Relaxed surfaces of CaSc4In2S8 (C2/m)

Miller indices refer to the conventional cell with roughly a = 28.2 Å, b = 3.7 Å, c = 6.5 Å, beta = 94.4°. A slab's termination, or an adsorbate's site, needn't be the most stable one. Unless it was free, the lattice is the bulk crystal's, which may come from another functional.

A (100) slab (1 Ca, 2 In, 8 S and 4 Sc atoms), relaxed in r2SCAN+rVV10:
15
Lattice="3.742 0 0 0 6.4129 0 0 0 28.2292" pbc="T T F"
In 0 4.204 7.563
S 1.871 5.299 9.4
S 0 2.179 9.454
Sc 0 0.04 10.843
Sc 1.871 3.169 10.885
S 1.871 1.034 12.265
S 0 4.306 12.335
Ca 1.871 5.362 14.115
S 0 0.006 15.895
S 1.871 3.278 15.964
Sc 1.871 1.142 17.344
Sc 0 4.272 17.386
S 0 2.133 18.776
S 1.871 5.426 18.829
In 0 0.108 20.666

A (511) slab (4 Ca, 8 In, 32 S and 16 Sc atoms), relaxed in r2SCAN+rVV10 with the first 30 atoms held:
60
Lattice="7.4248 0 0 -3.6173 16.7132 0 0 0 24.0915" pbc="T T F"
S -0.042 14.051 10.28
S 3.74 14.074 10.342
In -1.82 16.254 10.395
Sc -1.84 12.246 10.499
Sc 1.805 12.304 10.488
S 3.605 6.267 10.613
S 3.66 10.47 10.649
S -0.055 6.307 10.672
Ca 1.803 8.389 10.661
S 0 10.511 10.709
Sc 1.8 4.473 10.833
Sc 5.445 4.531 10.822
In 5.425 0.523 10.927
S -0.135 2.703 10.98
S 3.648 2.726 11.041
S -1.928 12.386 13.05
S 1.854 12.409 13.112
In 3.719 14.589 13.165
Sc -0.081 10.639 13.259
Sc 3.699 10.581 13.269
S 1.72 4.602 13.383
S 5.484 4.642 13.442
Ca -0.083 6.724 13.431
S 1.774 8.805 13.419
S -1.886 8.846 13.479
Sc -0.086 2.808 13.603
Sc 3.559 2.866 13.592
S 5.404 1.038 13.75
In -0.079 15.571 13.697
S 1.762 1.062 13.811
S 1.801 15.378 6.993
S 5.411 7.772 7.42
S -1.789 15.664 7.619
In 4.024 0.805 7.693
S -1.921 12.165 7.833
Sc -0.004 13.856 7.817
S 1.823 7.969 7.914
Ca 3.802 9.966 7.87
S 1.923 12.121 7.942
Sc 3.702 13.997 7.859
In -0.052 2.322 8.083
S 1.688 4.478 8.17
Sc 3.632 6.186 8.152
Sc -0.13 6.336 8.181
S 5.533 4.449 8.274
S 3.611 10.663 15.818
Sc 1.85 8.777 15.91
Sc -1.913 8.926 15.94
S 0.031 10.634 15.921
In 1.771 12.79 16.008
S -0.204 2.991 16.15
Sc 5.442 1.116 16.232
Ca 5.342 5.146 16.222
S -0.104 7.144 16.178
Sc 1.723 1.257 16.274
S 3.64 2.947 16.258
In -2.305 14.307 16.398
S -0.109 16.162 16.472
S 3.733 7.34 16.671
S 3.725 16.448 17.098

A (111) slab (4 Ca, 8 In, 32 S and 16 Sc atoms), relaxed in r2SCAN+rVV10 with the first 34 atoms held:
60
Lattice="7.4248 0 0 0.0356 14.4849 0 0 0 31.1178" pbc="T T F"
Sc 1.77 2.116 12.304
Sc 5.549 2.066 12.336
Sc 3.686 9.975 12.421
Sc 7.331 10.025 12.389
S 3.625 0.483 13.154
S 7.389 0.543 13.193
S 1.751 8.396 13.234
S 5.534 8.441 13.282
In 3.684 5.251 13.903
In 7.311 6.362 14.019
Ca 1.803 13.049 13.961
S 5.461 3.171 14.64
S 1.818 3.216 14.688
S 3.605 11.07 14.728
S 7.37 11.13 14.768
Sc 3.664 1.587 15.533
Sc 7.309 1.637 15.5
Sc 1.8 9.497 15.618
Sc 5.445 9.546 15.585
S 1.739 0.004 16.35
S 5.503 0.064 16.39
S 7.29 7.918 16.43
S 3.648 7.963 16.478
In 1.798 4.772 17.099
In 5.425 5.883 17.215
Ca 7.341 12.57 17.157
S 3.575 2.692 17.836
S 7.357 2.738 17.884
S 1.72 10.591 17.924
S 5.484 10.651 17.964
Sc 1.778 1.109 18.729
Sc 5.423 1.158 18.697
Sc 7.339 9.018 18.814
Sc 3.559 9.068 18.782
In 0.268 5.525 7.257
S 1.76 3.441 7.836
S 5.595 3.921 8.242
Sc 3.653 2.578 9.244
Sc 7.397 2.434 9.257
S 5.472 0.904 9.948
S 1.893 0.894 10.061
In 5.606 5.608 10.435
Ca 3.838 13.363 10.822
S 5.465 11.113 11.129
S 7.371 3.653 11.426
S 3.692 3.725 11.458
S 1.849 11.511 11.568
S 7.295 14.108 19.55
S 5.416 7.409 19.659
S 1.737 7.481 19.692
S 3.643 0.021 19.989
Ca 5.306 12.255 20.295
In 3.503 5.525 20.683
S 7.216 10.24 21.057
S 3.636 10.23 21.17
Sc 5.456 8.556 21.874
Sc 1.711 8.7 21.861
S 3.514 7.213 22.875
S 7.348 7.693 23.282
In 1.416 5.608 23.86

A (111) slab (6 Ca, 12 In, 48 S and 24 Sc atoms), relaxed in r2SCAN+rVV10 with the first 34 atoms held:
90
Lattice="7.4248 0 0 0.0356 14.4849 0 0 0 37.5105" pbc="T T F"
Sc 3.664 1.587 15.533
Sc 7.309 1.637 15.5
Sc 1.8 9.497 15.618
Sc 5.445 9.546 15.585
S 1.739 0.004 16.35
S 5.503 0.064 16.39
S 7.29 7.918 16.43
S 3.648 7.963 16.478
In 1.798 4.772 17.099
In 5.425 5.883 17.215
Ca 7.341 12.57 17.157
S 3.575 2.692 17.836
S 7.357 2.738 17.884
S 1.72 10.591 17.924
S 5.484 10.651 17.964
Sc 1.778 1.109 18.729
Sc 5.423 1.158 18.697
Sc 7.339 9.018 18.814
Sc 3.559 9.068 18.782
S 7.313 14.01 19.547
S 5.404 7.439 19.626
S 3.653 14.07 19.586
S 1.762 7.484 19.674
In 7.337 4.293 20.295
In 3.539 5.404 20.411
Ca 5.456 12.091 20.353
S 1.689 2.214 21.033
S 5.471 2.259 21.08
S 7.258 10.112 21.121
S 3.598 10.172 21.16
Sc 7.316 0.63 21.925
Sc 3.537 0.68 21.893
Sc 5.453 8.539 22.01
Sc 1.673 8.589 21.978
In 0.301 5.634 7.405
S 1.771 3.505 7.864
S 5.608 3.993 8.295
Sc 7.408 2.472 9.27
Sc 3.663 2.632 9.264
S 5.478 0.935 9.924
S 1.901 0.919 10.045
In 5.635 5.607 10.535
Ca 3.818 13.413 10.776
S 5.418 11.222 11.21
S 7.399 3.627 11.462
S 3.697 3.722 11.501
S 1.828 11.607 11.592
Sc 5.556 2.039 12.331
Sc 1.793 2.055 12.331
Sc 3.638 10.093 12.537
Sc 7.299 10.225 12.486
S 3.666 0.45 13.151
S 7.384 0.524 13.197
S 1.699 8.496 13.161
S 5.528 8.505 13.28
In 3.699 5.324 13.93
In 7.371 6.448 13.889
Ca 1.816 13.068 13.946
S 5.461 3.164 14.618
S 1.826 3.195 14.679
S 3.615 11.124 14.795
S 7.346 11.182 14.79
S 1.757 13.537 22.715
S 5.451 13.48 22.72
S 3.51 6.981 22.831
S 7.3 7.012 22.892
In 5.39 3.728 23.622
In 1.638 4.852 23.581
Ca 3.556 11.593 23.564
S 7.233 1.672 24.231
S 3.637 1.68 24.35
S 5.378 9.652 24.314
S 1.671 9.727 24.359
Sc 1.698 0.084 24.973
Sc 5.498 14.436 25.024
Sc 3.544 8.122 25.18
Sc 7.205 8.137 25.179
S 3.544 13.054 25.919
S 1.64 6.454 26.009
S 5.363 6.549 26.048
S 7.379 13.439 26.3
Ca 1.554 11.248 26.735
In 7.126 4.57 26.975
S 3.435 9.257 27.466
S 7.283 9.242 27.586
Sc 1.674 7.544 28.246
Sc 5.353 7.705 28.24
S 7.153 6.184 29.216
S 3.566 6.672 29.646
In 5.035 4.542 30.105

A (20-1) slab (2 Ca, 4 In, 16 S and 8 Sc atoms), relaxed in r2SCAN+rVV10:
30
Lattice="3.742 0 0 1.871 15.2958 0 0 0 26.2283" pbc="T T F"
S 1.871 11.938 7.496
Sc 3.742 10.484 8.153
S 1.871 8.641 8.553
S 1.871 3.149 8.659
In 3.742 6.483 8.908
Sc 3.742 1.676 9.328
S 3.742 15.137 9.661
Ca 1.871 13.097 10.008
S 3.742 11.067 10.591
In 1.871 4.355 11.149
Sc 1.871 9.282 11.094
S 3.742 7.61 11.51
S 3.742 2.225 11.744
Sc 1.871 0.422 12.246
S 1.871 14.042 12.644
S 1.871 9.805 13.585
Sc 3.742 8.13 13.983
S 1.871 6.327 14.484
S 1.871 0.941 14.718
In 3.742 4.196 15.08
Sc 1.871 14.565 15.134
S 3.742 12.78 15.638
Ca 1.871 10.75 16.221
S 3.742 8.71 16.567
Sc 1.871 6.876 16.901
In 1.871 2.069 17.32
S 3.742 5.402 17.57
S 1.871 15.206 17.675
Sc 3.742 13.363 18.076
S 1.871 11.909 18.732

A (40-1) slab (3 Ca, 6 In, 24 S and 12 Sc atoms), relaxed in r2SCAN+rVV10:
45
Lattice="3.742 0 0 1.871 18.5435 0 0 0 31.5741" pbc="T T F"
In 1.871 2.317 7.591
S 3.742 4.458 7.889
S 3.742 7.921 7.992
Sc 1.871 6.336 8.135
S 1.871 2.489 10.351
Sc 3.742 4.211 10.504
S 1.871 6.074 10.62
Ca 3.742 8.185 10.756
S 1.871 10.234 11.076
S 1.871 13.692 11.189
Sc 3.742 12.079 11.349
In 3.742 16.744 12.52
S 3.742 0.358 12.89
Sc 1.871 2.187 12.893
S 3.742 3.929 13.013
S 3.742 8.242 13.554
Sc 1.871 9.954 13.715
S 3.742 11.828 13.812
In 1.871 14.025 13.94
S 3.742 17.007 15.355
Sc 3.742 0.19 15.48
S 1.871 2.026 15.504
Ca 3.742 4.072 15.787
S 1.871 6.119 16.07
Sc 3.742 7.954 16.094
S 1.871 9.681 16.22
In 3.742 12.662 17.634
S 1.871 14.86 17.762
Sc 3.742 16.733 17.859
S 1.871 18.446 18.02
S 3.742 4.215 18.561
Sc 1.871 5.957 18.681
S 3.742 7.787 18.684
In 1.871 9.944 19.054
Sc 1.871 14.609 20.225
S 3.742 12.996 20.385
S 3.742 16.454 20.498
Ca 1.871 18.502 20.818
S 1.871 2.071 20.954
Sc 3.742 3.933 21.07
S 1.871 5.655 21.223
Sc 1.871 1.808 23.439
S 3.742 0.223 23.582
S 3.742 3.686 23.685
In 1.871 5.827 23.983

A (201) slab (2 Ca, 4 In, 16 S and 8 Sc atoms), relaxed in r2SCAN+rVV10:
30
Lattice="3.742 0 0 1.871 16.1527 0 0 0 30.6601" pbc="T T F"
S 1.871 9.179 7.595
In 1.872 11.716 8.519
Sc 3.742 8.556 9.083
S 3.741 10.594 10.485
S 1.872 7.422 10.58
S 3.746 3.594 11.202
Sc 1.869 9.618 12.057
Ca 3.745 6.17 12.218
Sc 1.875 3.004 12.678
S 3.74 8.645 13.499
S 1.867 11.648 13.579
S 1.875 5.096 14.055
S 3.746 1.932 14.232
In 1.863 14.155 14.708
Sc 3.738 10.669 15.005
Sc 3.746 4.147 15.655
In 1.879 0.66 15.952
S 3.738 12.883 16.428
S 1.867 9.719 16.605
S 1.875 3.167 17.081
S 3.744 6.171 17.161
Sc 1.867 11.811 17.982
Ca 3.739 8.645 18.442
Sc 1.873 5.197 18.603
S 3.738 11.221 19.458
S 1.87 7.394 20.08
S 3.743 4.222 20.176
Sc 3.742 6.259 21.577
In 1.87 3.099 22.141
S 1.871 5.636 23.065

A (001) slab (2 Ca, 4 In, 16 S and 8 Sc atoms), relaxed in r2SCAN+rVV10:
30
Lattice="3.742 0 0 1.871 14.3636 0 0 0 28.4498" pbc="T T F"
S 1.871 4.798 7.457
Sc 3.742 3.734 8.683
In 1.871 6.897 9.114
S 1.871 12.737 9.119
S 1.871 2.198 9.745
Sc 3.742 11.689 10.319
S 3.742 5.248 10.641
Ca 3.742 0.48 10.912
S 1.871 10.186 11.457
Sc 1.871 3.814 11.849
S 3.742 13.237 12.296
In 3.742 8.34 12.627
S 3.742 2.452 12.902
Sc 1.871 11.814 13.496
S 1.871 5.316 13.884
S 3.742 10.455 14.566
Sc 3.742 3.957 14.954
S 1.871 13.318 15.548
In 1.871 7.43 15.822
S 1.871 2.534 16.154
Sc 3.742 11.957 16.601
S 3.742 5.585 16.993
Ca 3.742 0.927 17.537
S 1.871 10.523 17.808
Sc 1.871 4.081 18.13
S 3.742 13.573 18.705
S 3.742 3.034 19.331
In 3.742 8.873 19.336
Sc 1.871 12.037 19.767
S 3.742 10.972 20.993
